Relaxed surfaces of CdBe2Se3 (Fdd2)

Miller indices refer to the conventional cell with roughly a = 7.9 Å, b = 23.5 Å, c = 10.8 Å. A slab's termination, or an adsorbate's site, needn't be the most stable one. Unless it was free, the lattice is the bulk crystal's, which may come from another functional.

A (132) slab (48 Be, 24 Cd and 72 Se atoms), relaxed in r2SCAN+rVV10 with the first 48 atoms held:
144
Lattice="16.3189 0 0 5.5363 15.5521 0 0 0 24.5006" pbc="T T F"
Se 13.586 2.548 11.032
Se 0.931 1.283 11.064
Se 2.549 6.381 11.057
Cd 6.665 0.372 11.233
Be 15.812 3.044 11.223
Se 4.216 11.387 11.208
Cd 6.716 12.113 11.188
Se 17.347 13.036 11.231
Se 13.764 13.842 11.25
Be 15.889 14.69 11.233
Se 9.691 15.233 11.233
Be 3.136 1.764 11.26
Be 12.257 4.384 11.267
Se 6.5 4.802 11.281
Be 8.6 5.652 11.26
Be 17.726 8.254 11.277
Be 14.052 9.545 11.273
Se 8.112 9.924 11.26
Cd 10.513 10.941 11.311
Be 19.516 13.433 11.273
Cd 5.071 6.976 11.357
Se 11.982 8.802 11.434
Se 10.072 3.883 11.547
Se 15.524 7.813 11.522
Se 12.788 5.799 12.985
Se 9.125 7.064 12.953
Se 14.407 10.898 12.978
Se 10.537 0.351 13.13
Cd 13.037 1.077 13.109
Be 11.351 7.56 13.144
Se 7.349 2 13.152
Be 9.518 2.397 13.194
Se 3.766 2.807 13.171
Be 5.892 3.654 13.154
Se 16.013 4.197 13.155
Cd 2.204 4.888 13.154
Be 14.994 6.281 13.181
Be 7.796 8.901 13.188
Se 18.358 9.318 13.202
Be 4.139 10.169 13.181
Be 13.265 12.771 13.198
Be 9.591 14.061 13.194
Se 19.97 14.44 13.181
Cd 6.052 15.457 13.233
Cd 16.929 11.493 13.278
Se 11.063 12.33 13.443
Se 7.521 13.318 13.356
Se 5.611 8.399 13.468
Se 17.013 13.048 6.921
Se 9.872 3.976 7.093
Se 11.784 9.223 7.125
Se 0.666 0.733 7.178
Se 15.344 7.975 7.173
Se 13.006 2.181 7.345
Se 10.193 15.121 7.348
Se 6.349 4.733 7.384
Se 18.507 6.163 7.352
Se 4.745 11.303 7.437
Se 8.269 10.216 7.612
Se 13.673 14.075 7.593
Cd 15.47 2.703 7.744
Cd 19.442 13.277 7.713
Cd 3.036 1.492 7.802
Be 11.874 3.955 7.847
Cd 4.674 6.632 7.751
Be 13.829 9.404 7.822
Be 6.651 0.057 7.944
Be 8.369 5.312 7.869
Be 17.395 7.954 7.913
Be 10.374 10.66 7.935
Be 15.772 14.467 7.935
Be 6.79 11.779 7.988
Se 7.02 1.83 9.096
Cd 16.752 11.565 9.084
Se 7.32 13.584 9.095
Cd 11.226 7.668 9.151
Se 10.943 12.342 9.185
Be 9.537 14.106 9.216
Be 5.936 15.438 9.207
Be 13.042 1.129 9.327
Cd 9.516 2.569 9.301
Be 5.852 3.732 9.312
Be 2.17 5.054 9.301
Se 12.543 5.41 9.298
Cd 14.948 6.493 9.301
Se 8.74 6.862 9.347
Se 5.507 8.52 9.292
Be 7.686 8.894 9.319
Se 18.233 9.401 9.332
Be 4.095 10.213 9.272
Be 13.158 12.787 9.342
Se 10.913 0.336 9.448
Se 14.254 10.799 9.402
Se 16.407 4.327 9.513
Se 3.645 3.283 9.563
Se 20.078 14.934 9.602
Se 8.311 10.347 14.945
Se 4.643 11.566 14.88
Se 9.962 15.402 14.927
Se 6.161 4.953 15.003
Se 15.654 7.369 15.004
Se 11.588 8.79 15.006
Se 10.044 3.453 15.066
Se 2.89 6.53 15.132
Be 17.765 8.221 15.098
Be 10.538 10.842 15.127
Be 6.841 12.131 15.113
Be 19.619 13.38 15.127
Se 13.877 13.847 15.091
Be 15.981 14.684 15.131
Be 3.294 1.724 15.155
Be 15.882 3.05 15.229
Cd 8.692 5.689 15.188
Be 5.067 6.966 15.247
Cd 14.117 9.492 15.204
Cd 6.931 0.503 15.294
Se 13.799 2.299 15.318
Cd 12.431 4.516 15.28
Se 1.031 1.305 15.4
Se 17.405 12.913 15.387
Be 13.041 0.659 16.468
Be 5.975 3.349 16.496
Be 14.986 6.019 16.549
Be 13.237 12.329 16.525
Be 5.811 15.061 16.453
Be 9.521 2.026 16.562
Be 11.402 7.345 16.624
Cd 4.011 9.765 16.632
Be 16.676 11.223 16.554
Cd 2.303 4.588 16.728
Cd 7.849 8.555 16.746
Cd 9.444 13.545 16.655
Se 10.91 0.383 16.916
Se 20.045 14.668 16.893
Se 3.991 2.686 17.038
Se 17.809 9.441 16.955
Se 6.927 13.28 17.028
Se 16.104 4.267 17.082
Se 11.21 11.733 17.062
Se 7.502 2.031 17.345
Se 12.984 6.054 17.325
Se 5.465 7.767 17.277
Se 14.682 10.975 17.303
Se 9.527 6.762 17.455
